Relaxed structures: CuPd(110) on N-ended MoN(11−20) (δ-MoN structure)

The metal film is strained to fit the substrate, and the learned potential PET-MAD placed it. DFT then relaxed the substrate's upper half and the film's two nearest planes, with the rest of the film rigid.

The strained film alone (40 Cu and 40 Pd atoms), relaxed in r2SCAN+rVV10:
80
Lattice="0 -5.6299 0 19.8265 0 0 0 0 27.1661" pbc="T T F"
Cu 15.156 -2.929 13.624
Cu 15.157 -0.052 13.624
Pd 1.026 -4.305 15.121
Pd 9.464 -4.308 15.102
Pd 13.655 -4.305 15.099
Pd 16.63 -4.305 15.112
Cu 3.129 -2.893 15.14
Pd 1.028 -1.49 15.129
Pd 5.246 -1.49 15.143
Pd 9.427 -1.491 15.118
Pd 13.698 -1.491 15.081
Pd 16.612 -1.49 15.096
Cu 3.13 -0.086 15.14
Pd 5.228 -4.304 15.16
Cu 7.346 -2.917 15.163
Cu 11.572 -2.868 15.17
Cu 18.725 -2.889 15.161
Cu 7.347 -0.061 15.161
Cu 11.576 -0.117 15.169
Cu 18.725 -0.091 15.161
Cu 13.149 -2.882 17.244
Cu 13.15 -0.099 17.243
Pd 3.221 -4.305 17.306
Pd 7.176 -4.305 17.331
Pd 11.19 -4.306 17.318
Pd 19.062 -4.305 17.321
Cu 1.229 -2.905 17.277
Cu 5.199 -2.881 17.301
Cu 9.177 -2.917 17.26
Cu 17.094 -2.897 17.255
Pd 3.203 -1.49 17.306
Pd 7.205 -1.489 17.313
Pd 11.159 -1.49 17.344
Pd 19.069 -1.49 17.327
Cu 1.229 -0.075 17.276
Cu 5.201 -0.098 17.302
Cu 9.179 -0.064 17.257
Cu 17.094 -0.084 17.254
Pd 15.116 -4.305 17.387
Pd 15.128 -1.49 17.392
Pd 1.238 -4.305 19.504
Pd 5.203 -4.305 19.504
Pd 9.169 -4.305 19.504
Pd 13.134 -4.305 19.504
Pd 17.099 -4.305 19.504
Cu 3.221 -2.898 19.504
Cu 7.186 -2.898 19.504
Cu 11.151 -2.898 19.504
Cu 15.116 -2.898 19.504
Cu 19.082 -2.898 19.504
Pd 1.238 -1.49 19.504
Pd 5.203 -1.49 19.504
Pd 9.169 -1.49 19.504
Pd 13.134 -1.49 19.504
Pd 17.099 -1.49 19.504
Cu 3.221 -0.083 19.504
Cu 7.186 -0.083 19.504
Cu 11.151 -0.083 19.504
Cu 15.116 -0.083 19.504
Cu 19.082 -0.083 19.504
Pd 3.221 -4.305 21.601
Pd 7.186 -4.305 21.601
Pd 11.151 -4.305 21.601
Pd 15.116 -4.305 21.601
Pd 19.082 -4.305 21.601
Cu 1.238 -2.898 21.601
Cu 5.203 -2.898 21.601
Cu 9.169 -2.898 21.601
Cu 13.134 -2.898 21.601
Cu 17.099 -2.898 21.601
Pd 3.221 -1.49 21.601
Pd 7.186 -1.49 21.601
Pd 11.151 -1.49 21.601
Pd 15.116 -1.49 21.601
Pd 19.082 -1.49 21.601
Cu 1.238 -0.083 21.601
Cu 5.203 -0.083 21.601
Cu 9.169 -0.083 21.601
Cu 13.134 -0.083 21.601
Cu 17.099 -0.083 21.601

The substrate's slab alone (48 Mo and 48 N atoms), relaxed in r2SCAN+rVV10:
96
Lattice="0 -5.6299 0 19.8265 0 0 0 0 27.1661" pbc="T T F"
N 1.543 -4.289 5.5
N 6.487 -4.289 5.532
N 11.457 -4.289 5.5
N 16.401 -4.289 5.532
N 3.425 -1.473 5.532
N 8.369 -1.473 5.5
N 13.339 -1.473 5.532
N 18.282 -1.473 5.5
Mo 0.164 -2.909 5.664
Mo 5.072 -2.859 5.676
Mo 10.077 -2.909 5.664
Mo 14.985 -2.859 5.676
Mo 9.75 -0.094 5.665
Mo 19.663 -0.094 5.665
Mo 4.842 -0.044 5.676
Mo 14.755 -0.044 5.676
Mo 2.514 -5.617 6.649
Mo 12.428 -5.617 6.649
Mo 7.398 -2.8 6.65
Mo 17.311 -2.8 6.65
N 4.072 -4.188 6.888
N 13.986 -4.188 6.888
N 9.051 -4.133 6.86
N 18.964 -4.133 6.86
Mo 2.448 -2.816 6.882
Mo 12.362 -2.816 6.882
N 5.84 -1.372 6.889
N 15.754 -1.372 6.889
N 0.861 -1.318 6.861
N 10.774 -1.318 6.861
Mo 7.464 -0.001 6.88
Mo 17.377 -0.001 6.88
Mo 9.777 -5.621 8.288
Mo 19.691 -5.621 8.288
N 1.652 -4.354 8.288
N 11.565 -4.354 8.288
N 6.608 -4.176 8.288
N 16.521 -4.176 8.288
Mo 0.136 -2.806 8.288
Mo 4.957 -2.835 8.288
Mo 10.049 -2.806 8.288
Mo 14.87 -2.835 8.288
N 8.261 -1.539 8.288
N 18.174 -1.539 8.288
N 3.305 -1.361 8.288
N 13.219 -1.361 8.288
Mo 4.957 -0.02 8.288
Mo 14.87 -0.02 8.288
Mo 7.503 -5.621 9.601
Mo 17.416 -5.621 9.601
Mo 2.41 -2.806 9.601
Mo 12.324 -2.806 9.601
N 4.138 -4.174 9.745
N 14.052 -4.174 9.745
N 5.775 -1.36 9.745
N 15.688 -1.36 9.745
Mo 2.595 -5.625 9.761
Mo 12.508 -5.625 9.761
N 9.151 -4.188 9.776
N 19.064 -4.188 9.776
Mo 7.319 -2.81 9.761
Mo 17.232 -2.81 9.761
N 0.763 -1.373 9.776
N 10.676 -1.373 9.776
N 6.638 -4.322 11.148
N 16.551 -4.322 11.148
N 3.276 -1.507 11.148
N 13.189 -1.507 11.148
Mo 0.043 -5.607 11.199
Mo 4.8 -5.565 11.221
Mo 9.956 -5.607 11.199
Mo 14.714 -5.565 11.221
Mo 5.114 -2.75 11.222
Mo 9.872 -2.796 11.2
Mo 15.027 -2.75 11.222
Mo 19.785 -2.796 11.2
N 0.992 -4.233 12.443
N 10.905 -4.233 12.443
N 8.924 -1.418 12.44
N 18.837 -1.418 12.44
N 3.951 -4.158 12.51
N 13.864 -4.158 12.51
Mo 2.442 -2.831 12.482
Mo 7.405 -2.824 12.497
Mo 12.355 -2.831 12.482
Mo 17.318 -2.824 12.497
N 5.964 -1.343 12.51
N 15.877 -1.343 12.51
Mo 2.511 -0.008 12.497
Mo 7.473 -0.017 12.481
Mo 12.424 -0.008 12.497
Mo 17.386 -0.017 12.481
N 7.582 -4.263 13.701
N 17.495 -4.263 13.701
N 2.334 -1.447 13.701
N 12.248 -1.447 13.701

The strained film alone (40 Cu and 40 Pd atoms), relaxed in r2SCAN+rVV10:
80
Lattice="0 -5.6299 0 19.8265 0 0 0 0 27.1661" pbc="T T F"
Cu 3.744 -5.284 15.749
Cu 7.71 -5.284 15.749
Cu 11.675 -5.284 15.749
Cu 15.64 -5.284 15.749
Cu 19.606 -5.284 15.749
Cu 3.744 -2.469 15.749
Cu 7.71 -2.469 15.749
Cu 11.675 -2.469 15.749
Cu 15.64 -2.469 15.749
Cu 19.606 -2.469 15.749
Pd 1.762 -3.876 15.834
Pd 5.727 -3.876 15.834
Pd 9.693 -3.876 15.834
Pd 13.658 -3.876 15.834
Pd 17.623 -3.876 15.834
Pd 1.762 -1.061 15.834
Pd 5.727 -1.061 15.834
Pd 9.693 -1.061 15.834
Pd 13.658 -1.061 15.834
Pd 17.623 -1.061 15.834
Cu 1.762 -5.284 17.99
Cu 5.728 -5.284 17.99
Cu 9.693 -5.284 17.99
Cu 13.658 -5.284 17.99
Cu 17.624 -5.284 17.99
Pd 3.745 -3.876 17.957
Pd 7.71 -3.876 17.957
Pd 11.676 -3.876 17.957
Pd 15.641 -3.876 17.957
Pd 19.606 -3.876 17.957
Cu 1.762 -2.469 17.99
Cu 5.728 -2.469 17.99
Cu 9.693 -2.469 17.99
Cu 13.658 -2.469 17.99
Cu 17.624 -2.469 17.99
Pd 3.745 -1.061 17.957
Pd 7.71 -1.061 17.957
Pd 11.676 -1.061 17.957
Pd 15.641 -1.061 17.957
Pd 19.606 -1.061 17.957
Cu 3.746 -5.283 20.169
Cu 7.711 -5.283 20.169
Cu 11.676 -5.283 20.169
Cu 15.642 -5.283 20.169
Cu 19.607 -5.283 20.169
Pd 1.763 -3.876 20.169
Pd 5.728 -3.876 20.169
Pd 9.694 -3.876 20.169
Pd 13.659 -3.876 20.169
Pd 17.624 -3.876 20.169
Cu 3.746 -2.468 20.169
Cu 7.711 -2.468 20.169
Cu 11.676 -2.468 20.169
Cu 15.642 -2.468 20.169
Cu 19.607 -2.468 20.169
Pd 1.763 -1.061 20.169
Pd 5.728 -1.061 20.169
Pd 9.694 -1.061 20.169
Pd 13.659 -1.061 20.169
Pd 17.624 -1.061 20.169
Cu 1.763 -5.283 22.267
Cu 5.728 -5.283 22.267
Cu 9.694 -5.283 22.267
Cu 13.659 -5.283 22.267
Cu 17.624 -5.283 22.267
Pd 3.746 -3.876 22.267
Pd 7.711 -3.876 22.267
Pd 11.676 -3.876 22.267
Pd 15.642 -3.876 22.267
Pd 19.607 -3.876 22.267
Cu 1.763 -2.468 22.267
Cu 5.728 -2.468 22.267
Cu 9.694 -2.468 22.267
Cu 13.659 -2.468 22.267
Cu 17.624 -2.468 22.267
Pd 3.746 -1.061 22.267
Pd 7.711 -1.061 22.267
Pd 11.676 -1.061 22.267
Pd 15.642 -1.061 22.267
Pd 19.607 -1.061 22.267
